Relaxed surfaces of SmInMn2Si2O10 (C2)

Miller indices refer to the conventional cell with roughly a = 6.4 Å, b = 9.0 Å, c = 6.7 Å, beta = 113.2°. A slab's termination, or an adsorbate's site, needn't be the most stable one. Unless it was free, the lattice is the bulk crystal's, which may come from another functional.

A (100) slab (4 In, 8 Mn, 40 O, 8 Si and 4 Sm atoms), relaxed in r2SCAN with the first 28 atoms held:
64
Lattice="6.78 0 0 0 8.9645 0 0 0 26.6033" pbc="T T F"
O 3.256 2.116 11.113
O 6.725 6.859 11.229
Mn 0.426 0.004 11.84
Mn 3.811 0.004 11.789
O 5.508 0.661 11.814
Sm 5.508 2.91 11.814
Si 2.118 3.058 11.814
Si 5.508 5.95 11.814
In 2.118 6.122 11.814
O 2.118 8.234 11.814
O 4.291 6.859 12.4
O 0.981 2.116 12.516
O 2.836 4.13 12.833
O 6.146 4.938 12.924
O 3.599 0.455 13.679
O 0.129 8.612 13.77
O 1.984 6.599 14.088
O 5.454 2.377 14.203
Si 4.237 1.468 14.789
In 0.847 1.639 14.789
O 0.847 3.752 14.789
Mn 2.54 4.486 14.764
Mn 5.934 4.486 14.814
O 4.237 5.143 14.789
Sm 4.237 7.392 14.789
Si 0.847 7.54 14.789
O 3.02 2.377 15.375
O 6.489 6.599 15.49
O 6.174 0.453 7.829
O 2.469 8.421 7.981
O 1.294 2.463 8.333
O 0.085 5.103 8.435
O 4.669 6.514 8.352
O 3.453 3.673 8.568
Si 6.766 1.557 8.818
Mn 1.727 4.357 8.814
Mn 5.12 4.514 8.767
Sm 0.107 7.491 8.807
Si 3.4 7.411 8.867
In 3.098 1.444 8.978
O 5.659 2.635 9.37
O 2.301 6.319 9.506
O 4.039 8.572 9.889
O 0.685 0.608 10.001
O 4.89 4.919 10.73
O 1.363 4.112 10.82
O 1.602 8.594 15.783
O 4.855 0.437 15.873
O 2.279 5.091 16.602
O 5.706 4.09 16.714
O 0.664 1.836 17.097
O 4.086 7.117 17.233
In 6.647 5.926 17.625
Si 6.346 2.929 17.736
Mn 4.625 0.031 17.836
Sm 2.858 3.008 17.796
Si 2.979 6.039 17.786
Mn 1.238 8.839 17.79
O 6.292 8.155 18.035
O 2.88 0.621 18.169
O 5.076 2.031 18.251
O 1.671 6.945 18.271
O 0.497 3.939 18.622
O 3.571 4.935 18.774
